Relaxed structures from a DFT study of the aqueous cleavage of the Si-Si bond of Si(OH)3-SiH2BH3⁻ (a cluster model of boron-doped silicon) by F⁻; 3 further explicit waters

They can include metastable forms and fragments. Learned potentials proposed many of the starting structures.

The reactants' complex (1 B, 1 F, 14 H, 6 O and 2 Si atoms, charge -2, singlet), relaxed in B3LYP-D4 in a continuum of water:
24
pbc="F F F"
B 1.227 -2.244 0.749
Si 0.652 -1.952 -1.172
Si -0.17 0.171 -1.752
O 0.933 1.368 -1.459
O -1.604 0.503 -0.977
O -0.469 0.42 -3.371
F -0.479 1.898 2.381
O 1.687 1.253 1.135
O -1.622 -0.284 1.595
O -1.651 3.093 0.333
H 0.261 -2.158 1.517
H 1.71 -3.377 0.844
H 2.09 -1.413 1.057
H 1.756 -2.159 -2.175
H -0.417 -2.893 -1.661
H 1.261 1.395 -0.52
H -1.676 0.165 -0.041
H -1.103 -0.179 -3.791
H 1.768 0.285 1.225
H 0.865 1.5 1.652
H -1.184 0.537 1.966
H -0.924 -0.967 1.609
H -1.702 2.331 -0.276
H -1.209 2.705 1.133

The products' complex (1 B, 1 F, 14 H, 6 O and 2 Si atoms, charge -2, singlet), relaxed in B3LYP-D4 in a continuum of water:
24
pbc="F F F"
B -1.205 2.569 -0.113
Si -0.247 1.802 1.485
Si 0.388 -0.845 -1.954
O -0.416 0.468 -2.542
O 1.849 -0.329 -1.408
O -0.419 -1.778 -0.972
F 0.707 -1.63 -3.354
O 2.887 -1.542 0.799
O 0.521 -2.776 1.234
O -2.647 -0.755 0.086
H -0.417 2.626 -1.066
H -1.576 3.715 0.159
H -2.189 1.885 -0.415
H -1.072 1.716 2.74
H 0.952 2.596 1.928
H -0.577 1.205 -1.916
H 2.236 -0.765 -0.608
H 3.052 -0.88 1.486
H 2.054 -2.008 1.082
H 0.021 -2.361 1.952
H 0.302 0.413 1.347
H 0.133 -2.386 0.381
H -2.517 0.205 -0.011
H -1.82 -1.146 -0.319

An intermediate (1 B, 1 F, 14 H, 6 O and 2 Si atoms, charge -2, singlet), relaxed in B3LYP-D4 in a continuum of water:
24
pbc="F F F"
B -0.75 2.323 -1.256
Si 0.939 1.35 -0.682
Si 0.786 -0.999 -0.699
O 2.1 -2.046 -0.444
O 0.348 -1.086 1.041
O -0.677 -1.797 -1.094
F 1.171 -0.991 -2.464
O -3.059 -1.328 0.212
O -1.642 0.62 1.774
O 2.216 -0.196 2.8
H -0.546 3.543 -1.306
H -1.675 2.104 -0.457
H -1.09 1.905 -2.371
H 2.127 1.69 -1.545
H 1.426 1.764 0.687
H 2.568 -2.237 -1.269
H 0.076 -1.97 1.333
H -0.77 -1.926 -2.049
H -2.761 -0.637 0.839
H -2.233 -1.531 -0.287
H -0.889 0.009 1.561
H -1.624 1.269 1.044
H 2.418 0.695 2.478
H 1.541 -0.529 2.152

A reactant or product on its own (1 B, 8 H, 3 O and 2 Si atoms, charge -1, singlet), relaxed in B3LYP-D4 in a continuum of water:
14
pbc="F F F"
B 0.891 0.45 2.001
Si -0.408 1.034 0.567
Si -0.32 -0.442 -1.246
O -0.747 -1.983 -0.768
O -1.241 -0.161 -2.598
O 1.186 -0.469 -1.957
H 0.591 -0.702 2.337
H 0.841 1.21 2.975
H 2.025 0.461 1.505
H -1.867 1.064 0.937
H -0.184 2.386 -0.051
H -0.516 -2.241 0.138
H -2.201 -0.127 -2.479
H 1.95 -0.481 -1.361

A reactant or product on its own (1 B, 6 H and 1 Si atoms, charge -1, singlet), relaxed in B3LYP-D4 in a continuum of water:
8
pbc="F F F"
B 0.036 -0.929 -0.589
Si -0.031 0.771 0.485
H -1.08 -1.144 -1.081
H 0.878 -0.808 -1.489
H 0.351 -1.862 0.161
H -0.394 2.02 -0.275
H 1.255 1.166 1.162
H -1.015 0.787 1.626
